Relaxed crystal structures

Ag2WS4 (I-42m), relaxed in HSE06:
{"group": "I-42m", "cell": {"a": 5.982, "c": 11.212}, "sites": [["W", "2a", 0, 0, 0], ["Ag", "4c", 0, 0.5, 0], ["S", "8i", 0.2077, 0.2077, 0.1219]]}

Ag3RhS3 (R-3c), relaxed in HSE06:
{"group": "R-3c", "cell": {"a": 12.835, "c": 6.227}, "sites": [["Ag", "18d", 0.5, 0, 0], ["Rh", "6b", 0, 0, 0], ["S", "18e", 0.1396, 0, 0.25]]}

RbAgRh2S4 (P-3m1), relaxed in HSE06:
{"group": "P-3m1", "cell": {"a": 3.621, "c": 14.237}, "sites": [["Ag", "1a", 0, 0, 0], ["Rb", "1b", 0, 0, 0.5], ["Rh", "2d", "1/3", "2/3", 0.2464], ["S", "2c", 0, 0, 0.1669], ["S", "2d", "1/3", "2/3", 0.6717]]}

AgRhS2 (R3m), relaxed in HSE06:
{"group": "R3m", "cell": {"a": 3.543, "c": 20.032}, "sites": [["Rh", "3a", 0, 0, 0], ["Ag", "3a", 0, 0, 0.154], ["S", "3a", 0, 0, 0.2753], ["S", "3a", 0, 0, 0.7288]]}

Ag3NbSe2S2 (F-43m), relaxed in HSE06:
{"group": "F-43m", "cell": {"a": 12.395}, "sites": [["Nb", "4a", 0, 0, 0], ["Nb", "4b", 0.5, 0.5, 0.5], ["Ag", "24f", 0.248, 0, 0], ["S", "16e", 0.1079, 0.1079, 0.1079], ["Se", "16e", 0.6146, 0.6146, 0.6146]]}

Ag2SiSeS2 (Cmc21), relaxed in r2SCAN:
{"group": "Cmc2_1", "cell": {"a": 11.693, "b": 7.102, "c": 6.524}, "sites": [["Ag", "8b", 0.1621, 0.3635, 0], ["Si", "4a", 0, 0.1632, 0.4564], ["S", "8b", 0.1523, 0.3002, 0.381], ["Se", "4a", 0, 0.1412, 0.8216]]}

Ag2GeS3 (Cc), relaxed in HSE06:
{"group": "Cc", "cell": {"a": 6.812, "b": 12.402, "c": 6.649, "beta": 105.25}, "sites": [["Ge", "4a", 0, 0.0792, 0], ["Ag", "4a", -0.0279, 0.4029, -0.0203], ["Ag", "4a", -0.0359, 0.7562, -0.0266], ["S", "4a", 0.3302, 0.0803, 0.0801], ["S", "4a", 0.8708, 0.9336, 0.1392], ["S", "4a", 0.855, 0.2231, 0.0817]]}
